Relaxed structures: C2/m Nb2Se(001) on I-42d MgGeAs2(110)

2 cells of Nb2Se(001) on 1 of MgGeAs2(110), with [1-10] along [1-11]; the film is strained by +1.6% and −4.5% in the plane and +1.7% along its normal. The learned potential PET-MAD placed the film on the substrate, for up to three pairs of terminations. DFT then relaxed up to 6 Å on each side of the interface, with the rest of the substrate held and the rest of the film rigid, and the same atoms of each slab alone.

The interface (22 As, 11 Ge, 11 Mg, 32 Nb and 16 Se atoms), relaxed in r2SCAN+rVV10:
92
Lattice="6.9503 0 0 -1.8666 6.695 0 0 0 53.76" pbc="T T F"
As 2.468 0.635 6.643
As 5.219 4.189 7.013
Mg 2.816 3.087 7.417
Ge -1.378 6.536 7.508
Mg 3.424 0.009 9.039
As 5.889 0.876 9.02
Ge -0.911 3.312 9.135
As 1.388 4.115 9.303
As 4.881 4.086 11.155
As 2.451 0.913 11.339
Ge 2.564 3.351 11.281
Mg 5.074 6.686 11.271
As 1.503 4.267 13.265
Ge 3.475 0 13.369
Mg -0.933 3.348 13.369
As 5.785 0.754 13.473
As 2.31 0.754 15.367
Ge 0 0 15.471
Mg 2.542 3.348 15.471
As 4.978 4.267 15.575
As 5.911 0.92 17.469
Mg 3.475 0 17.572
Ge -0.933 3.348 17.572
As 1.377 4.102 17.676
As 4.852 4.102 19.57
Mg 0 0 19.674
Ge 2.542 3.348 19.674
As 2.436 0.92 19.778
As 1.503 4.267 21.672
Ge 3.475 0 21.776
Mg -0.933 3.348 21.776
As 5.785 0.754 21.879
As 2.313 0.776 23.763
Mg 2.53 3.378 23.894
Ge -1.86 6.691 23.878
As 4.979 4.263 23.971
As 5.987 0.932 25.917
Mg 1.687 6.688 25.917
Ge 5.997 3.389 26.009
As 1.364 4.125 26.103
Mg -1.453 6.497 27.831
As 4.889 3.955 28.087
As 2.783 0.955 28.224
Ge 2.457 3.464 28.182
Nb 2.607 0.444 30.676
Se 0.27 1.647 30.753
Nb 1.694 3.788 30.821
Se -0.624 4.97 30.812
Se 4.006 2.609 31.187
Se 3.067 5.98 31.156
Nb -0.798 3.144 32.839
Nb -1.722 6.493 32.854
Nb 1.885 2.054 33.024
Nb 0.96 5.414 33.054
Nb 4.457 0.923 33.193
Nb 3.519 4.284 33.183
Nb -0.239 1.521 35.2
Nb -1.181 4.871 35.206
Nb 2.309 0.382 35.352
Nb 1.375 3.729 35.352
Nb 4.047 2.66 35.551
Nb 3.114 6.008 35.551
Se -0.741 3.177 37.19
Se -1.674 6.525 37.19
Se 3.917 0.805 37.595
Se 2.983 4.153 37.595
Nb 1.575 1.982 37.783
Nb 0.642 5.329 37.783
Nb 3.026 0.616 40.062
Nb 2.093 3.963 40.062
Se 0.683 1.793 40.246
Se -0.25 5.141 40.246
Se 4.407 2.768 40.647
Se 3.474 6.116 40.647
Nb -0.381 3.288 42.293
Nb -1.315 6.635 42.293
Nb 2.296 2.218 42.487
Nb 1.363 5.566 42.487
Nb 4.847 1.091 42.644
Nb 3.914 4.438 42.644
Nb 0.109 1.636 44.666
Nb -0.824 4.983 44.666
Nb 2.712 0.524 44.825
Nb 1.779 3.872 44.825
Nb 4.484 2.775 45.016
Nb 3.551 6.123 45.016
Se -0.366 3.289 46.739
Se -1.299 6.637 46.739
Nb 1.985 2.12 46.907
Nb 1.052 5.468 46.907
Se 4.322 0.95 47.108
Se 3.389 4.297 47.108

The strained slab of C2/m Nb2Se(001) alone (32 Nb and 16 Se atoms), relaxed in r2SCAN+rVV10:
48
Lattice="6.9503 0 0 -1.8666 6.695 0 0 0 30.24" pbc="T T F"
Se 0.333 1.64 6.905
Se -0.601 4.987 6.905
Nb 2.647 0.463 7.148
Nb 1.714 3.81 7.148
Se 4.067 2.645 7.327
Se 3.134 5.992 7.327
Nb -0.778 3.157 9.036
Nb -1.712 6.504 9.036
Nb 1.916 2.07 9.228
Nb 0.983 5.417 9.228
Nb 4.503 0.941 9.375
Nb 3.569 4.289 9.375
Nb -0.201 1.536 11.398
Nb -1.134 4.883 11.398
Nb 2.35 0.394 11.553
Nb 1.416 3.741 11.553
Nb 4.088 2.673 11.752
Nb 3.155 6.02 11.752
Se -0.7 3.189 13.391
Se -1.633 6.537 13.391
Se 3.958 0.818 13.796
Se 3.025 4.165 13.796
Nb 1.616 1.994 13.984
Nb 0.683 5.341 13.984
Nb 3.067 0.628 16.262
Nb 2.134 3.976 16.262
Se 0.725 1.805 16.447
Se -0.209 5.153 16.447
Se 4.448 2.781 16.847
Se 3.515 6.128 16.847
Nb -0.34 3.3 18.494
Nb -1.274 6.648 18.494
Nb 2.337 2.231 18.688
Nb 1.404 5.578 18.688
Nb 4.888 1.103 18.845
Nb 3.955 4.45 18.845
Nb 0.15 1.648 20.867
Nb -0.783 4.995 20.867
Nb 2.753 0.537 21.026
Nb 1.82 3.884 21.026
Nb 4.525 2.787 21.217
Nb 3.592 6.135 21.217
Se -0.325 3.301 22.94
Se -1.258 6.649 22.94
Nb 2.026 2.132 23.108
Nb 1.093 5.48 23.108
Se 4.363 0.962 23.309
Se 3.43 4.31 23.309
